Relaxed point defects in Sr2SiO4 (Pnma)

Each is one defect in a periodic cell, named by the atoms that it adds and removes. Nearby atoms may have rearranged, and its site needn't be the most stable one. Unless it was free, the lattice is the bulk crystal's, which may come from another functional.

One O vacancy (O63Si16Sr32, charge +2), relaxed in r2SCAN:
111
Lattice="0 -7.243 -10.5053 0 7.243 -10.5053 11.7967 -7.243 0" pbc="T T T"
Sr 5.95 -3.623 -18.383
Sr 2.603 -2.092 -18.354
Sr 9.166 -5.467 -18.279
O 9.93 -7.709 -17.42
O 0.416 -1.778 -17.385
O 6.991 -5.455 -17.024
O 1.082 1.95 -17.033
O 6.259 -1.787 -16.782
O 3.935 -0.502 -16.784
O 4.015 -3.157 -16.707
Si 4.744 -1.787 -16.122
Sr 3.368 -5.449 -15.796
Sr 11.783 -7.251 -15.72
Sr 8.454 -1.786 -15.75
Sr 11.668 -3.585 -15.525
Si 7.074 -5.441 -15.392
O 7.825 -6.765 -14.759
O 7.859 -4.114 -14.8
O 5.556 -5.421 -14.728
O 4.818 -1.758 -14.498
O 10.653 -9.024 -14.445
O 11.418 -5.485 -14.068
O 1.917 -4.142 -14.078
O 1.928 0.49 -14.137
O 1.879 3.131 -14.076
Si 1.179 -5.494 -13.498
Si 1.163 1.779 -13.457
Sr 5.977 -3.565 -13.178
Sr 2.591 -1.78 -13.242
Sr 5.907 -7.254 -13.127
Sr 5.938 0.021 -13.119
Sr 9.205 -5.452 -13.029
Si 10.604 -9.021 -12.818
Si 10.572 -1.777 -12.761
O 9.882 -10.373 -12.198
O 9.847 -3.121 -12.154
O 0.35 -1.779 -12.206
O 9.843 -7.733 -12.141
O 9.805 -0.468 -12.107
O 0.31 5.487 -12.127
O 1.135 -5.525 -11.851
O 6.949 -5.419 -11.767
O 1.122 1.763 -11.83
O 7.037 1.829 -11.778
O 3.999 -3.103 -11.545
O 6.283 -1.794 -11.505
O 3.992 -0.473 -11.513
O 3.952 4.125 -11.485
O 6.229 -9.034 -11.448
O 3.928 -7.707 -11.425
Si 4.754 -1.788 -10.884
Si 4.696 -9.047 -10.827
Sr 3.456 -5.315 -10.772
Sr 11.794 -10.876 -10.742
Sr 11.602 0.037 -10.587
Sr 3.354 1.799 -10.579
Sr 11.777 -7.267 -10.501
Sr 11.795 -3.638 -10.541
Sr 8.461 -9.063 -10.434
Sr 8.433 -1.848 -10.392
Si 7.033 -5.436 -10.137
Si 7.085 1.812 -10.149
O 7.844 -11.357 -9.503
O 7.791 -6.763 -9.517
O 5.498 -5.428 -9.495
O 7.801 -4.124 -9.5
O 7.841 0.485 -9.515
O 5.556 1.816 -9.509
O 4.788 -1.815 -9.253
O 10.781 -9.213 -9.184
O 4.716 -9.066 -9.192
O 10.772 -1.777 -9.165
O 11.482 -12.622 -8.866
O 11.416 -5.442 -8.895
O 2.024 -4.145 -8.899
O 1.89 0.454 -8.856
O 1.915 3.085 -8.892
Si 1.139 1.785 -8.245
Si 0.918 -4.853 -8.023
Sr 5.884 -7.245 -7.893
Sr 5.892 -3.62 -7.868
Sr 2.625 -1.722 -7.938
Sr 5.902 -0.004 -7.891
Sr 9.228 -5.449 -7.816
Si 10.694 -9.193 -7.553
Si 10.683 -1.796 -7.532
O 9.984 -7.836 -6.951
O 9.924 -10.491 -6.893
O 9.925 -3.121 -6.923
O 0.431 -2.049 -6.906
O 1.099 1.821 -6.613
O 6.98 -5.437 -6.538
O 6.252 -1.807 -6.257
O 3.97 -3.13 -6.238
O 3.983 -0.481 -6.24
Si 4.732 -1.811 -5.602
Sr 0.062 -0.046 -5.309
Sr 3.371 -5.398 -5.241
Sr 11.775 -3.632 -5.225
Sr 8.45 -1.808 -5.232
Si 7.057 -5.422 -4.91
O 7.823 -6.749 -4.297
O 7.822 -4.098 -4.293
O 5.545 -5.415 -4.232
O 4.785 -1.809 -3.972
O 10.621 -8.966 -3.882
O 11.448 -5.497 -3.627
O 1.947 0.447 -3.636
Sr 2.552 -1.819 -2.669
Sr 9.211 -5.428 -2.626
Sr 5.914 -3.601 -2.601

One Sr vacancy (O64Si16Sr31, charge -2), relaxed in r2SCAN:
111
Lattice="0 -7.243 -10.5053 0 7.243 -10.5053 11.7967 -7.243 0" pbc="T T T"
Sr 2.534 -1.762 -18.466
Sr 9.303 -5.511 -18.383
Sr 5.947 -3.601 -18.382
O 0.32 -1.832 -17.405
O 9.821 -7.78 -17.346
O 7.019 -5.436 -17.024
O 1.135 1.853 -17.03
O 4.017 -3.148 -16.777
O 6.27 -1.787 -16.77
O 3.968 -0.511 -16.7
Si 4.748 -1.831 -16.113
Sr 3.346 -5.423 -15.897
Sr 0.004 0 -15.788
Sr 8.467 -1.802 -15.693
Si 7.067 -5.429 -15.392
O 7.814 -6.751 -14.75
O 5.532 -5.434 -14.763
O 7.813 -4.106 -14.756
O 4.826 -1.856 -14.482
O 10.727 -9.052 -14.376
O 1.958 -4.069 -14.284
O 11.439 -5.446 -14.144
O 1.914 0.471 -14.104
O 1.936 3.128 -14.113
Si 1.243 -5.37 -13.535
Si 1.166 1.809 -13.488
Sr 2.549 -1.851 -13.177
Sr 5.883 -7.245 -13.138
Sr 5.895 -3.653 -13.091
Sr 5.975 -0.039 -13.145
Sr 9.262 -5.421 -13.047
Si 10.58 -1.801 -12.845
Si 10.651 -9.081 -12.744
O 9.596 -0.576 -12.398
O 0.303 5.5 -12.26
O 9.905 -3.169 -12.171
O 9.853 -10.392 -12.146
O 9.891 -7.748 -12.127
O 0.366 -1.865 -12.079
O 1.311 -5.225 -11.943
O 1.1 1.827 -11.858
O 7.018 -5.469 -11.78
O 6.976 1.809 -11.778
O 6.277 -9.081 -11.528
O 4.019 -7.734 -11.5
O 3.986 -3.125 -11.486
O 6.271 -1.82 -11.496
O 4.005 -0.473 -11.519
O 3.971 4.114 -11.484
Si 4.756 -9.061 -10.868
Si 4.741 -1.8 -10.87
Sr 3.328 1.816 -10.582
Sr 11.738 -11.079 -10.504
Sr 3.27 -5.491 -10.523
Sr 8.531 -1.753 -10.492
Sr 0.003 -0.003 -10.509
Sr 0.06 3.833 -10.513
Sr 8.473 -9.063 -10.435
Si 7.059 -5.446 -10.148
Si 7.045 1.815 -10.149
O 7.829 -11.36 -9.532
O 7.794 -6.773 -9.499
O 5.53 -5.425 -9.522
O 7.814 -4.122 -9.532
O 7.78 0.488 -9.516
O 5.524 1.835 -9.488
O 4.824 -9.056 -9.239
O 10.702 -9.074 -9.158
O 4.782 -1.776 -9.238
O 10.492 -2.019 -9.075
O 11.434 -5.382 -8.94
O 1.91 0.502 -8.891
O 1.946 3.147 -8.873
O 11.499 -12.749 -8.761
O 1.894 -4.076 -8.847
O 2.207 -6.668 -8.615
Si 1.149 1.834 -8.274
Si 1.22 -5.445 -8.172
Sr 2.537 -1.825 -7.969
Sr 5.822 -7.207 -7.872
Sr 5.905 -3.593 -7.925
Sr 5.916 0 -7.879
Sr 9.251 -5.396 -7.841
Si 10.635 -9.056 -7.528
Si 10.557 -1.874 -7.482
O 9.863 -10.373 -6.903
O 9.885 -7.717 -6.914
O 0.361 -1.8 -6.87
O 9.843 -3.176 -6.735
O 1.073 1.807 -6.643
O 6.975 -5.391 -6.535
O 3.988 -3.139 -6.262
O 6.268 -1.811 -6.256
O 3.986 -0.494 -6.267
Si 4.734 -1.816 -5.626
Sr 3.331 -5.442 -5.325
Sr 0.001 -3.624 -5.255
Sr 0.002 3.62 -5.256
Sr 11.795 -7.243 -5.23
Sr 8.454 -1.822 -5.12
Si 7.051 -5.415 -4.904
O 7.831 -6.735 -4.316
O 5.53 -5.459 -4.248
O 7.783 -4.098 -4.24
O 10.663 -9.097 -3.987
O 4.783 -1.809 -3.994
O 1.978 0.535 -3.672
O 11.481 -5.414 -3.611
Sr 5.852 -3.645 -2.635
Sr 2.503 -1.734 -2.636
Sr 9.267 -5.483 -2.549

One Sr vacancy (O64Si16Sr31, charge -1, atomic moments summing to 0.9 μB), relaxed in r2SCAN:
111
Lattice="0 -7.243 -10.5053 0 7.243 -10.5053 11.7967 -7.243 0" pbc="T T T"
Sr 2.545 -1.802 -18.456
Sr 9.262 -5.513 -18.361
Sr 5.937 -3.604 -18.389
O 0.329 -1.823 -17.405
O 9.835 -7.769 -17.349
O 7.022 -5.43 -17.027
O 1.138 1.84 -17.032
O 4.007 -3.138 -16.779
O 6.263 -1.787 -16.775
O 3.964 -0.499 -16.711
Si 4.742 -1.821 -16.117
Sr 3.351 -5.422 -15.887
Sr 0 -0.01 -15.762
Sr 8.457 -1.808 -15.725
Si 7.071 -5.426 -15.395
O 7.825 -6.747 -14.755
O 5.539 -5.436 -14.764
O 7.819 -4.102 -14.759
O 4.814 -1.844 -14.487
O 10.72 -9.054 -14.379
O 1.952 -4.079 -14.271
O 11.431 -5.436 -14.14
O 1.913 0.492 -14.087
O 1.914 3.15 -14.099
Si 1.232 -5.381 -13.534
Si 1.153 1.825 -13.475
Sr 2.553 -1.849 -13.179
Sr 5.901 -7.254 -13.143
Sr 9.252 -5.445 -13.051
Sr 5.893 -3.644 -13.107
Sr 5.959 -0.038 -13.141
Si 10.576 -1.801 -12.857
Si 10.646 -9.075 -12.749
O 9.628 -0.567 -12.369
O 9.912 -3.155 -12.181
O 0.292 5.516 -12.249
O 9.854 -10.39 -12.148
O 9.888 -7.745 -12.128
O 0.363 -1.863 -12.086
O 1.294 -5.248 -11.938
O 7.015 -5.46 -11.781
O 1.082 1.846 -11.846
O 6.988 1.803 -11.778
O 6.276 -9.079 -11.519
O 4.022 -7.726 -11.506
O 3.985 -3.13 -11.486
O 6.273 -1.825 -11.497
O 4.003 -0.48 -11.515
O 3.967 4.119 -11.487
Si 4.752 -9.056 -10.869
Si 4.743 -1.806 -10.869
Sr 3.294 -5.483 -10.569
Sr 3.329 1.814 -10.587
Sr 11.736 -11.063 -10.543
Sr 0.002 -0.002 -10.508
Sr 0.064 3.817 -10.476
Sr 8.471 -9.059 -10.43
Sr 8.507 -1.762 -10.449
Si 7.058 -5.44 -10.149
Si 7.048 1.811 -10.149
O 7.834 -11.365 -9.53
O 7.798 -6.765 -9.502
O 5.528 -5.42 -9.52
O 7.816 -4.115 -9.532
O 7.778 0.48 -9.51
O 5.524 1.834 -9.497
O 10.719 -9.092 -9.171
O 4.813 -9.049 -9.239
O 4.786 -1.785 -9.236
O 10.506 -1.997 -9.08
O 11.437 -5.382 -8.932
O 1.913 0.5 -8.889
O 1.945 3.144 -8.871
O 11.509 -12.765 -8.77
O 1.887 -4.09 -8.836
O 2.174 -6.679 -8.646
Si 1.154 1.829 -8.269
Si 1.224 -5.445 -8.16
Sr 2.548 -1.801 -7.966
Sr 5.841 -7.208 -7.876
Sr 5.907 -3.601 -7.91
Sr 5.898 0.007 -7.874
Sr 9.248 -5.397 -7.836
Si 10.647 -9.071 -7.543
Si 10.568 -1.865 -7.484
O 9.885 -10.396 -6.918
O 9.886 -7.739 -6.931
O 0.368 -1.81 -6.876
O 9.848 -3.167 -6.746
O 1.082 1.808 -6.639
O 6.986 -5.401 -6.53
O 3.981 -3.143 -6.258
O 6.262 -1.809 -6.253
O 3.976 -0.498 -6.262
Si 4.729 -1.819 -5.623
Sr 3.343 -5.436 -5.292
Sr 0 -3.625 -5.255
Sr 0 0.013 -5.256
Sr 0.001 3.618 -5.257
Sr 8.448 -1.824 -5.129
Si 7.057 -5.425 -4.9
O 7.835 -6.747 -4.306
O 5.537 -5.458 -4.242
O 7.793 -4.107 -4.237
O 10.661 -9.084 -3.985
O 4.777 -1.815 -3.991
O 1.965 0.523 -3.668
O 11.471 -5.422 -3.612
Sr 2.539 -1.733 -2.653
Sr 9.256 -5.446 -2.563
Sr 5.863 -3.64 -2.628

One Si vacancy (O64Si15Sr32, charge -4), loosely relaxed in r2SCAN:
111
Lattice="0 -7.243 -10.5053 0 7.243 -10.5053 11.7967 -7.243 0" pbc="T T T"
O 7.653 -4.09 -19.997
Sr 9.361 -5.431 -18.577
Sr 2.55 -1.795 -18.467
Sr 5.898 -3.622 -18.328
O 9.869 -7.745 -17.444
O 0.338 -1.884 -17.35
O 7.055 -5.434 -17.034
O 1.049 1.813 -16.79
O 4.022 -3.175 -16.696
O 6.27 -1.805 -16.722
O 3.989 -0.511 -16.727
Si 4.735 -1.826 -16.09
Sr 3.319 -5.433 -15.838
Sr 0.054 0.038 -15.796
Sr 11.717 -10.853 -15.673
Sr 8.467 -1.814 -15.68
Si 7.1 -5.433 -15.41
O 7.844 -6.757 -14.768
O 5.564 -5.433 -14.78
O 7.844 -4.109 -14.77
O 4.79 -1.825 -14.462
O 10.621 -8.982 -14.406
O 1.909 -4.11 -14.185
O 11.471 -5.432 -14.046
O 1.979 0.475 -14.013
O 1.979 3.145 -14.017
Si 1.191 -5.435 -13.495
Si 1.205 1.811 -13.436
Sr 5.911 0.006 -13.17
Sr 5.94 -7.231 -13.12
Sr 9.274 -5.431 -13.064
Sr 5.939 -3.636 -13.118
Sr 2.578 -1.867 -13.098
Si 10.588 -8.981 -12.776
Si 10.586 -1.883 -12.776
O 9.757 -10.247 -12.177
O 0.329 -1.807 -12.19
O 9.757 -0.614 -12.181
O 0.328 5.427 -12.193
O 9.902 -7.638 -12.1
O 9.902 -3.225 -12.096
O 1.235 -5.433 -11.895
O 1.137 1.812 -11.795
O 7.035 -5.435 -11.745
O 6.842 1.808 -11.718
O 6.355 -9.092 -11.565
O 4.145 -7.738 -11.578
O 4.145 -3.128 -11.576
O 6.355 -1.773 -11.565
O 4.038 -0.489 -11.459
Si 4.837 -9.046 -10.882
Si 4.837 -1.818 -10.882
Sr 3.339 1.81 -10.567
Sr 0.057 -7.217 -10.469
Sr 0.06 -3.648 -10.465
Sr 0.078 -0.056 -10.496
Sr 0.079 3.678 -10.494
Sr 8.476 -9.09 -10.395
Sr 8.478 -1.775 -10.398
Sr 3.184 -5.434 -10.321
O 10.355 -12.675 -10.18
Si 7.06 -5.433 -10.114
Si 6.923 1.809 -10.09
O 7.815 -6.758 -9.483
O 5.546 -5.433 -9.46
O 7.814 -4.106 -9.486
O 7.655 0.468 -9.489
O 2.078 -7.34 -9.387
O 2.082 -3.53 -9.381
O 5.418 1.809 -9.394
O 4.965 -9.052 -9.254
O 4.964 -1.809 -9.254
O 10.664 -8.966 -9.128
O 10.664 -1.898 -9.129
O 11.437 -5.433 -8.91
O 1.928 0.497 -8.84
O 1.929 3.117 -8.842
Si 1.149 1.808 -8.225
Sr 2.549 -1.832 -7.962
Sr 5.877 -7.233 -7.846
Sr 9.251 -5.43 -7.828
Sr 5.874 -3.634 -7.847
Sr 5.9 0 -7.822
Si 10.624 -9.013 -7.505
Si 10.624 -1.85 -7.505
O 9.869 -10.361 -6.939
O 9.839 -7.708 -6.851
O 9.839 -3.154 -6.849
O 0.338 -1.737 -6.844
O 1.03 1.807 -6.594
O 7.073 -5.434 -6.51
O 3.986 -3.111 -6.219
O 6.27 -1.819 -6.217
O 4.023 -0.449 -6.194
Si 4.736 -1.797 -5.585
Sr 3.228 -5.433 -5.392
Sr 0.053 -3.658 -5.29
Sr 11.712 -7.257 -5.165
Sr 8.467 -1.809 -5.174
Si 7.117 -5.433 -4.868
O 5.56 -5.433 -4.283
O 7.834 -6.774 -4.245
O 7.835 -4.092 -4.247
O 4.79 -1.796 -3.956
O 10.619 -9.129 -3.901
O 1.908 0.484 -3.68
O 11.42 -5.433 -3.541
Sr 5.911 -3.63 -2.663
Sr 2.578 -1.757 -2.593
Sr 9.35 -5.431 -2.035
O 4.038 -3.133 -0.95

One Si vacancy (O64Si15Sr32, charge -3, atomic moments summing to 0.8 μB), loosely relaxed in r2SCAN:
111
Lattice="0 -7.243 -10.5053 0 7.243 -10.5053 11.7967 -7.243 0" pbc="T T T"
O 7.665 -4.088 -20.001
Sr 9.365 -5.433 -18.571
Sr 2.561 -1.859 -18.414
Sr 5.92 -3.623 -18.327
O 9.883 -7.743 -17.446
O 0.354 -1.882 -17.351
O 7.054 -5.44 -17.028
O 1.048 1.791 -16.876
O 4.017 -3.165 -16.708
O 6.275 -1.802 -16.725
O 3.983 -0.516 -16.731
Si 4.744 -1.824 -16.091
Sr 3.323 -5.434 -15.838
Sr 0.047 0.044 -15.803
Sr 8.478 -1.814 -15.672
Si 7.089 -5.437 -15.402
O 5.552 -5.426 -14.772
O 7.837 -4.113 -14.763
O 7.82 -6.763 -14.748
O 4.797 -1.826 -14.464
O 10.64 -8.986 -14.407
O 1.914 -4.115 -14.175
O 11.46 -5.439 -14.065
O 1.966 0.47 -14.04
O 1.961 3.137 -14.048
Si 1.198 -5.441 -13.49
Si 1.195 1.804 -13.454
Sr 5.907 0.015 -13.163
Sr 5.894 -7.219 -13.107
Sr 9.268 -5.436 -13.065
Sr 5.941 -3.626 -13.119
Sr 2.575 -1.844 -13.131
Si 10.6 -8.987 -12.777
Si 10.613 -1.88 -12.772
O 9.776 -10.258 -12.173
O 0.339 -1.811 -12.179
O 9.794 -0.605 -12.172
O 0.35 5.424 -12.16
O 9.908 -7.648 -12.103
O 9.908 -3.216 -12.103
O 1.253 -5.442 -11.883
O 1.135 1.805 -11.815
O 7.021 -5.435 -11.747
O 6.852 1.812 -11.723
O 4.111 -3.12 -11.559
O 6.306 -9.068 -11.538
O 4.051 -7.749 -11.524
O 6.338 -1.777 -11.547
O 4.025 -0.485 -11.468
O 4.01 4.099 -11.468
Si 4.787 -9.061 -10.866
Si 4.818 -1.807 -10.874
Sr 3.338 1.806 -10.572
Sr 0.048 -7.202 -10.474
Sr 0.034 -3.653 -10.473
Sr 0.067 -0.049 -10.498
Sr 0.042 3.639 -10.505
Sr 8.471 -9.086 -10.408
Sr 3.28 -5.357 -10.435
Sr 8.484 -1.768 -10.402
O 10.378 -12.692 -10.186
Si 7.069 -5.431 -10.116
Si 6.931 1.812 -10.095
O 7.815 -6.761 -9.485
O 5.554 -5.426 -9.459
O 7.827 -4.107 -9.492
O 7.663 0.471 -9.49
O 5.425 1.816 -9.401
O 2.106 -3.612 -9.333
O 4.882 -9.067 -9.236
O 2.134 -7.153 -9.233
O 4.918 -1.805 -9.245
O 10.67 -8.982 -9.136
O 10.701 -1.876 -9.137
O 11.433 -5.441 -8.901
O 1.929 0.501 -8.837
O 1.919 3.123 -8.843
Si 1.145 1.809 -8.22
Sr 5.881 -7.24 -7.853
Sr 2.558 -1.796 -7.933
Sr 9.248 -5.438 -7.815
Sr 5.898 -3.621 -7.844
Sr 5.905 0.001 -7.827
Si 10.628 -9.022 -7.51
Si 10.638 -1.846 -7.511
O 9.873 -10.367 -6.938
O 9.847 -7.718 -6.855
O 9.851 -3.148 -6.864
O 0.345 -1.747 -6.85
O 1.04 1.812 -6.59
O 7.06 -5.44 -6.51
O 3.99 -3.11 -6.22
O 6.275 -1.813 -6.216
O 4.018 -0.455 -6.198
Si 4.743 -1.797 -5.583
Sr 3.225 -5.432 -5.397
Sr 0.048 -3.688 -5.318
Sr 11.72 -7.25 -5.174
Sr 11.708 -3.627 -5.166
Sr 8.471 -1.805 -5.173
Si 7.111 -5.434 -4.867
O 5.554 -5.429 -4.28
O 7.833 -6.772 -4.24
O 7.837 -4.095 -4.249
O 4.795 -1.794 -3.954
O 10.661 -9.129 -3.897
O 1.918 0.479 -3.67
O 11.427 -5.441 -3.529
Sr 5.918 -3.628 -2.657
Sr 2.569 -1.799 -2.647
Sr 9.336 -5.436 -2.073

One interstitial O atom (O65Si16Sr32, charge -2), loosely relaxed in r2SCAN:
113
Lattice="0 -7.243 -10.5053 0 7.243 -10.5053 11.7967 -7.243 0" pbc="T T T"
Sr 0.014 -0.008 -20.995
Sr 2.574 -1.811 -18.494
Sr 5.925 -3.641 -18.355
Sr 9.201 -5.453 -18.314
O 9.895 -7.731 -17.41
O 0.373 -1.81 -17.419
O 6.904 -5.59 -17.096
O 1.111 1.801 -17.112
O 3.949 -3.134 -16.796
O 3.962 -0.49 -16.807
O 6.234 -1.825 -16.723
Si 4.69 -1.814 -16.129
Sr 3.364 -5.42 -15.812
Sr 11.71 -3.66 -15.787
Sr 0.014 -3.607 -15.782
Sr 0.003 -0.017 -15.78
Si 7.055 -5.536 -15.463
Sr 8.429 -1.828 -15.467
O 7.988 -4.3 -14.973
O 7.728 -6.886 -14.789
O 5.565 -5.38 -14.758
O 4.658 -1.804 -14.51
O 10.683 -9.059 -14.416
O 11.422 -5.468 -14.16
O 1.907 -4.107 -14.154
O 1.902 0.478 -14.153
O 1.901 3.121 -14.149
Si 1.153 -5.424 -13.514
Si 1.149 1.798 -13.516
Sr 2.533 -1.816 -13.215
O 7.669 -1.843 -13.247
Sr 5.87 -7.208 -13.135
Sr 9.233 -5.387 -13.111
Sr 6.031 -3.479 -13.114
Sr 6.069 -0.153 -13.128
Si 10.611 -9.054 -12.785
Si 10.8 -1.813 -12.777
O 9.859 -10.38 -12.153
O 9.863 -7.726 -12.159
O 10.113 -3.179 -12.166
O 10.098 -0.45 -12.175
O 0.335 -1.815 -12.133
O 0.517 5.44 -12.078
O 1.092 -5.419 -11.883
O 1.097 1.799 -11.885
O 7.038 -5.452 -11.8
O 7.052 1.825 -11.802
O 6.255 -9.056 -11.537
O 3.965 -7.739 -11.503
O 3.819 -3.149 -11.477
O 3.969 4.107 -11.504
O 3.746 -0.507 -11.441
O 6.038 -1.766 -11.143
Si 4.735 -9.058 -10.88
Si 4.476 -1.817 -10.764
Sr 8.392 -1.824 -10.85
Sr 3.322 -5.428 -10.594
Sr 3.327 1.795 -10.593
Sr 11.791 -10.864 -10.506
Sr 8.446 -9.055 -10.46
Sr 0.005 -0.001 -10.515
Sr 0.038 3.633 -10.493
Si 7.073 -5.453 -10.172
Si 7.083 1.822 -10.174
O 7.819 -4.124 -9.558
O 7.844 0.503 -9.556
O 5.542 1.825 -9.554
O 7.814 -11.336 -9.519
O 7.823 -6.773 -9.522
O 5.536 -5.475 -9.545
O 4.821 -9.06 -9.248
O 10.676 -9.048 -9.161
O 10.698 -1.816 -9.178
O 4.42 -1.843 -9.132
O 11.423 -12.68 -8.868
O 1.926 -6.746 -8.868
O 11.434 -5.426 -8.875
O 1.897 -4.104 -8.864
O 1.901 0.475 -8.857
O 1.942 3.115 -8.865
Si 1.158 -5.432 -8.236
Si 1.164 1.805 -8.234
Sr 5.837 -3.583 -8.012
Sr 5.856 -0.082 -8.043
Sr 5.949 -7.253 -7.85
Sr 9.21 -5.407 -7.824
Sr 2.442 -1.813 -7.811
Si 10.634 -1.812 -7.556
Si 10.555 -9.049 -7.525
O 9.821 -10.391 -6.934
O 9.827 -7.704 -6.931
O 9.899 -3.138 -6.903
O 0.269 -1.812 -6.839
O 6.929 -5.314 -6.579
O 1.112 1.815 -6.604
O 6.246 -1.823 -6.351
O 3.97 -3.145 -6.217
O 3.978 -0.485 -6.228
Si 4.754 -1.815 -5.638
Sr 11.719 -7.21 -5.278
Sr 3.359 -5.455 -5.306
Sr 8.428 -1.819 -5.243
Si 7.055 -5.352 -4.944
O 7.953 -6.603 -4.418
O 5.557 -5.479 -4.254
O 7.744 -4.004 -4.286
O 4.853 -1.813 -4.007
O 10.897 -9.058 -3.897
O 11.427 -5.402 -3.656
O 1.909 0.495 -3.635
Sr 2.586 -1.816 -2.759
Sr 9.238 -5.467 -2.605
Sr 5.878 -3.663 -2.629

One interstitial O atom (O65Si16Sr32, charge -1, atomic moments summing to 0.8 μB), loosely relaxed in r2SCAN:
113
Lattice="0 -7.243 -10.5053 0 7.243 -10.5053 11.7967 -7.243 0" pbc="T T T"
Sr 2.574 -1.815 -18.483
Sr 5.924 -3.632 -18.372
Sr 9.214 -5.45 -18.331
O 9.885 -7.733 -17.419
O 0.367 -1.813 -17.421
O 6.949 -5.528 -17.069
O 1.109 1.813 -17.121
O 3.969 -3.138 -16.789
O 3.974 -0.491 -16.794
O 6.253 -1.82 -16.726
Si 4.707 -1.815 -16.131
Sr 11.793 -7.254 -15.787
Sr 3.344 -5.431 -15.83
Sr 11.752 -3.641 -15.779
Sr 8.428 -1.816 -15.537
Si 7.05 -5.499 -15.436
O 7.881 -4.211 -14.866
O 7.772 -6.831 -14.785
O 5.538 -5.423 -14.764
O 4.696 -1.81 -14.508
O 10.693 -9.058 -14.418
O 11.421 -5.455 -14.162
O 1.904 -4.11 -14.16
O 1.903 0.476 -14.159
O 1.905 3.12 -14.143
Si 1.15 -5.426 -13.515
Si 1.15 1.795 -13.517
Sr 2.524 -1.817 -13.232
Sr 5.889 -7.231 -13.138
Sr 9.236 -5.409 -13.092
Sr 5.935 -3.577 -13.141
O 7.604 -1.819 -13.078
Sr 5.941 -0.051 -13.141
Si 10.615 -9.056 -12.787
Si 10.769 -1.813 -12.773
O 9.859 -10.381 -12.158
O 9.86 -7.73 -12.161
O 10.054 -3.163 -12.157
O 10.052 -0.464 -12.161
O 0.337 -1.814 -12.128
O 0.49 5.43 -12.103
O 1.095 -5.417 -11.884
O 1.096 1.788 -11.885
O 7.018 -5.447 -11.798
O 7.021 1.817 -11.799
O 6.256 -9.058 -11.532
O 3.972 -7.739 -11.507
O 3.878 -3.142 -11.518
O 3.859 -0.497 -11.514
O 3.973 4.104 -11.505
O 6.136 -1.803 -11.292
Si 4.735 -9.06 -10.879
Si 4.563 -1.816 -10.834
Sr 8.447 -1.816 -10.663
Sr 3.329 -5.429 -10.595
Sr 3.329 1.795 -10.595
Sr 11.778 -10.867 -10.51
Sr 8.443 -9.058 -10.462
Sr 0.037 -7.25 -10.502
Sr 11.78 -7.246 -10.512
Sr 0.043 3.621 -10.504
Si 7.067 -5.446 -10.169
Si 7.069 1.814 -10.17
O 7.819 -4.12 -9.55
O 7.817 -11.349 -9.528
O 7.822 -6.765 -9.527
O 5.534 -5.459 -9.535
O 7.826 0.491 -9.549
O 5.535 1.819 -9.538
O 4.815 -9.059 -9.248
O 4.543 -1.819 -9.204
O 10.69 -1.816 -9.184
O 10.648 -9.056 -9.146
O 11.43 -12.682 -8.88
O 1.935 -6.744 -8.871
O 11.432 -5.431 -8.882
O 1.903 -4.101 -8.881
O 1.903 0.469 -8.878
O 1.939 3.112 -8.873
Si 1.164 -5.428 -8.245
Si 1.165 1.798 -8.246
Sr 5.855 -3.589 -7.981
Sr 5.865 -0.049 -7.985
Sr 5.933 -7.25 -7.867
Sr 2.484 -1.816 -7.876
Sr 9.217 -5.417 -7.827
Si 10.63 -1.814 -7.557
Si 10.56 -9.055 -7.51
O 9.822 -10.387 -6.889
O 9.822 -7.722 -6.891
O 9.887 -3.137 -6.911
O 0.293 -1.813 -6.865
O 6.953 -5.352 -6.564
O 1.109 1.802 -6.616
O 6.254 -1.818 -6.327
O 3.972 -3.142 -6.242
O 3.978 -0.489 -6.247
Si 4.747 -1.816 -5.642
Sr 11.75 -7.228 -5.274
Sr 3.343 -5.444 -5.325
Sr -0.001 3.625 -5.283
Sr 8.44 -1.817 -5.23
Si 7.05 -5.377 -4.932
O 7.877 -6.666 -4.355
O 5.537 -5.447 -4.261
O 7.776 -4.045 -4.284
O 4.836 -1.814 -4.012
O 10.808 -9.057 -3.897
O 11.422 -5.416 -3.656
O 1.906 0.491 -3.634
Sr 2.589 -1.817 -2.748
Sr 9.237 -5.459 -2.588
Sr 5.891 -3.641 -2.634
